Relaxed structures: Pm-3m HoRh(110) on P63/mmc Ru(10-11)

4 cells of HoRh(110) on 5 of Ru(10-11), with [1-1-2] along [4-51-3]; the film is strained by +2.0% and +0.0% in the plane and −0.9% along its normal. The learned potential PET-MAD placed the film on the substrate, for up to three pairs of terminations. DFT then relaxed up to 6 Å on each side of the interface, with the rest of the substrate held and the rest of the film rigid, and the same atoms of each slab alone.

The interface (20 Ho, 20 Rh and 60 Ru atoms), relaxed in r2SCAN+rVV10:
100
Lattice="-6.7479 -4.8653 0 6.7479 -4.8653 0 0 0 35.84" pbc="T T F"
Ru -5.4 -5.038 6.786
Ru -2.7 -5.038 6.786
Ru -0.001 -5.038 6.786
Ru 2.698 -5.038 6.786
Ru 5.397 -5.038 6.786
Ru -1.35 -7.259 7.07
Ru 1.349 -7.259 7.07
Ru -2.699 -2.393 7.07
Ru 0 -2.393 7.07
Ru 2.699 -2.393 7.07
Ru -0.002 -8.813 8.742
Ru -4.051 -3.947 8.742
Ru -1.352 -3.947 8.742
Ru 1.348 -3.947 8.742
Ru 4.047 -3.947 8.742
Ru -2.7 -6.187 9.046
Ru 0 -6.187 9.046
Ru 2.699 -6.187 9.046
Ru -1.35 -1.321 9.046
Ru 1.349 -1.321 9.046
Ru -1.35 -7.674 10.795
Ru 1.349 -7.674 10.795
Ru -2.7 -2.808 10.795
Ru -0.001 -2.808 10.795
Ru 2.698 -2.808 10.795
Ru -4.049 -5.054 11.132
Ru -1.35 -5.054 11.132
Ru 1.349 -5.054 11.132
Ru 4.048 -5.054 11.132
Ru -0.001 -0.188 11.132
Ru -2.699 -6.56 12.823
Ru 0.001 -6.562 12.824
Ru 2.698 -6.562 12.828
Ru -1.352 -1.696 12.823
Ru 1.349 -1.695 12.823
Ru -5.4 -3.943 13.16
Ru -2.698 -3.942 13.16
Ru 0.002 -3.943 13.163
Ru 2.699 -3.943 13.162
Ru 5.396 -3.942 13.162
Ru -4.05 -5.405 14.853
Ru -1.355 -5.398 14.86
Ru 1.347 -5.394 14.878
Ru 4.051 -5.394 14.877
Ru 0.005 -0.534 14.859
Ru -2.7 -7.678 15.243
Ru -0.002 -7.66 15.231
Ru 2.699 -7.646 15.24
Ru -1.348 -2.797 15.231
Ru 1.35 -2.815 15.244
Ru -5.371 -4.335 16.879
Ru -2.731 -4.333 16.881
Ru -0.046 -4.314 16.919
Ru 2.702 -4.304 16.947
Ru 5.445 -4.315 16.915
Ru -4.046 -6.561 17.145
Ru -1.321 -6.529 17.157
Ru 1.355 -6.482 17.196
Ru 4.041 -6.485 17.194
Ru -0.03 -1.669 17.155
Ho 1.116 -3.138 19.313
Ho 4.334 -3.144 19.319
Ho 0.957 -8.121 19.41
Rh -0.416 -5.581 19.413
Rh 2.718 -5.627 19.419
Rh -4.004 -5.45 19.449
Ho -2.228 -3.251 19.401
Rh -0.872 -0.702 19.417
Ho -2.309 -5.62 21.742
Ho 1.028 -0.754 21.741
Rh -0.677 -8.054 21.766
Ho 1.065 -5.623 21.754
Ho 4.396 -5.625 21.753
Rh -4.013 -3.193 21.769
Rh -0.608 -3.187 21.766
Rh 2.729 -3.166 21.763
Ho 1.045 -8.052 24.103
Rh -4.016 -5.619 24.103
Rh -0.642 -5.619 24.103
Rh 2.732 -5.619 24.103
Ho -2.329 -3.187 24.103
Ho 1.045 -3.187 24.103
Ho 4.419 -3.187 24.103
Rh -0.642 -0.754 24.103
Ho -2.326 -5.622 26.497
Ho 1.048 -5.622 26.497
Ho 4.422 -5.622 26.497
Ho 1.048 -0.756 26.497
Rh -0.641 -8.055 26.582
Rh -4.015 -3.19 26.582
Rh -0.641 -3.19 26.582
Rh 2.733 -3.19 26.582
Rh -4.013 -5.628 28.707
Rh -0.639 -5.628 28.707
Rh 2.735 -5.628 28.707
Rh -0.639 -0.763 28.707
Ho 1.047 -8.053 28.946
Ho -2.327 -3.188 28.946
Ho 1.047 -3.188 28.946
Ho 4.421 -3.188 28.946

The strained slab of Pm-3m HoRh(110) alone (20 Ho and 20 Rh atoms), relaxed in r2SCAN+rVV10:
40
Lattice="-6.7479 -4.8653 0 6.7479 -4.8653 0 0 0 23.04" pbc="T T F"
Ho 1.05 -8.081 6.771
Ho -2.324 -3.215 6.771
Ho 1.05 -3.215 6.771
Ho 4.424 -3.215 6.771
Rh -4.011 -5.651 7
Rh -0.637 -5.651 7
Rh 2.737 -5.651 7
Rh -0.637 -0.785 7
Rh -0.637 -8.081 9.118
Rh -4.011 -3.216 9.118
Rh -0.637 -3.216 9.118
Rh 2.737 -3.216 9.118
Ho -2.324 -5.648 9.163
Ho 1.05 -5.648 9.163
Ho 4.424 -5.648 9.163
Ho 1.05 -0.783 9.163
Ho 1.05 -8.081 11.517
Rh -4.011 -5.648 11.517
Rh -0.637 -5.648 11.517
Rh 2.737 -5.648 11.517
Ho -2.324 -3.216 11.517
Ho 1.05 -3.216 11.517
Ho 4.424 -3.216 11.517
Rh -0.637 -0.783 11.517
Ho -2.321 -5.651 13.912
Ho 1.052 -5.651 13.912
Ho 4.426 -5.651 13.912
Ho 1.052 -0.785 13.912
Rh -0.637 -8.084 13.996
Rh -4.011 -3.219 13.996
Rh -0.637 -3.219 13.996
Rh 2.737 -3.219 13.996
Rh -4.008 -5.657 16.121
Rh -0.634 -5.657 16.121
Rh 2.739 -5.657 16.121
Rh -0.634 -0.792 16.121
Ho 1.051 -8.082 16.36
Ho -2.322 -3.217 16.36
Ho 1.052 -3.217 16.36
Ho 4.425 -3.217 16.36
